Relaxed surfaces of Fe3B4 (Immm)

Miller indices refer to the conventional cell with roughly a = 2.9 Å, b = 3.0 Å, c = 12.7 Å. A slab's termination, or an adsorbate's site, needn't be the most stable one. Unless it was free, the lattice is the bulk crystal's, which may come from another functional.

A (112) slab (48 B and 36 Fe atoms), relaxed in r2SCAN:
84
Lattice="4.1357 0 0 -0.0456 13.3238 0 0 0 24.7781" pbc="T T F"
B 1.051 2.072 7.089
B 1.029 8.733 7.089
Fe 3.16 2.543 7.223
Fe 3.137 9.205 7.223
B 2.09 5.812 7.269
B 2.067 12.474 7.269
B 2.094 0.787 7.477
B 2.071 7.449 7.477
Fe 0.038 6.658 7.594
Fe 0.016 13.32 7.594
Fe 1.117 4.079 7.738
B 3.185 4.604 7.706
Fe 1.094 10.741 7.738
B 3.162 11.266 7.706
B 3.114 1.384 8.976
B 3.091 8.046 8.976
B 0.008 5.195 9.14
B -0.015 11.857 9.14
Fe 1.081 1.873 9.187
Fe 1.059 8.535 9.187
Fe 2.065 6.014 9.512
Fe 2.043 12.676 9.512
B 0.026 0.156 9.735
Fe 3.11 3.484 9.684
B 0.003 6.818 9.735
Fe 3.087 10.146 9.684
B 1.047 3.926 9.839
B 1.024 10.588 9.839
B 1.057 0.792 11.017
B 1.034 7.454 11.016
Fe 3.124 1.255 11.144
B 2.09 4.561 11.137
Fe 3.102 7.917 11.144
B 2.067 11.223 11.137
Fe 0.016 5.37 11.421
Fe -0.007 12.032 11.421
Fe 1.063 2.839 11.653
B 2.09 6.191 11.689
Fe 1.04 9.501 11.653
B 2.067 12.853 11.689
B 3.135 3.289 11.804
B 3.112 9.951 11.804
B 3.16 0.164 12.974
B 3.137 6.826 12.974
Fe 1.096 0.613 13.125
B 0.047 3.924 13.089
Fe 1.073 7.275 13.125
B 0.024 10.586 13.089
Fe 2.12 4.745 13.357
Fe 2.097 11.406 13.357
Fe 3.17 2.198 13.634
B 0.047 5.554 13.641
Fe 3.148 8.86 13.634
B 0.024 12.216 13.641
B 1.103 2.661 13.762
B 1.08 9.323 13.762
B 1.089 6.189 14.939
B 1.066 12.851 14.939
B 2.133 3.297 15.043
B 2.11 9.959 15.043
Fe 3.162 6.631 15.094
Fe 3.139 13.293 15.094
Fe 0.071 4.101 15.266
Fe 0.048 10.763 15.266
Fe 1.078 1.58 15.591
B 2.129 4.92 15.638
Fe 1.055 8.242 15.591
B 2.106 11.581 15.638
B 3.181 2.069 15.802
B 3.158 8.731 15.802
Fe 1.019 6.036 17.04
Fe 0.997 12.698 17.04
B 3.087 5.511 17.072
B 3.064 12.173 17.072
Fe 2.098 3.457 17.184
Fe 2.075 10.119 17.184
B 0.065 2.666 17.301
B 0.042 9.328 17.301
B 0.046 4.302 17.509
B 0.023 10.964 17.509
Fe 3.135 0.91 17.555
Fe 3.112 7.572 17.555
B 1.108 1.381 17.689
B 1.085 8.043 17.689

A (110) slab (40 B and 30 Fe atoms), relaxed in r2SCAN with the first 28 atoms held:
70
Lattice="4.1357 0 0 0 12.6658 0 0 0 23.4448" pbc="T T F"
B 3.159 1.862 10.172
Fe 1.091 2.33 10.172
Fe 3.159 4.003 10.172
B 1.091 4.471 10.172
B 1.091 8.194 10.172
Fe 3.159 8.663 10.172
Fe 1.091 10.336 10.172
B 3.159 10.804 10.172
Fe 2.136 0 11.205
B 0.068 0.857 11.205
B 2.136 5.475 11.205
Fe 0.068 6.333 11.205
B 2.136 7.19 11.205
B 0.068 11.808 11.205
B 1.114 1.862 12.239
Fe 3.182 2.33 12.239
Fe 1.114 4.003 12.239
B 3.182 4.471 12.239
B 3.182 8.194 12.239
Fe 1.114 8.663 12.239
Fe 3.182 10.336 12.239
B 1.114 10.804 12.239
Fe 0.091 0 13.273
B 2.159 0.857 13.273
B 0.091 5.475 13.273
Fe 2.159 6.333 13.273
B 0.091 7.19 13.273
B 2.159 11.808 13.273
B 0.076 0.82 7.094
B 2.143 5.513 7.094
B 2.143 7.153 7.094
B 0.076 11.846 7.094
Fe 2.17 0 7.212
Fe 0.102 6.333 7.212
B 1.143 1.853 7.923
B 3.21 4.48 7.923
B 3.21 8.186 7.923
B 1.143 10.812 7.923
Fe 3.222 2.339 8.109
Fe 1.154 3.994 8.109
Fe 1.154 8.672 8.109
Fe 3.222 10.327 8.109
Fe 0.069 0 9.206
B 2.115 0.865 9.153
B 0.047 5.468 9.153
Fe 2.137 6.333 9.206
B 0.047 7.198 9.153
B 2.115 11.801 9.153
B 3.208 1.813 14.329
Fe 1.117 2.333 14.283
Fe 3.185 4 14.283
B 1.14 4.52 14.329
B 1.14 8.146 14.329
Fe 3.185 8.666 14.283
Fe 1.117 10.333 14.283
B 3.208 10.853 14.329
Fe 2.13 0 15.305
Fe 0.062 6.333 15.305
B 0.096 0.846 15.496
B 2.164 5.487 15.496
B 2.164 7.178 15.496
B 0.096 11.82 15.496
Fe 3.156 2.375 16.34
Fe 1.088 3.958 16.34
Fe 1.088 8.707 16.34
Fe 3.156 10.291 16.34
B 1.127 1.885 16.363
B 3.195 4.448 16.363
B 3.195 8.218 16.363
B 1.127 10.781 16.363
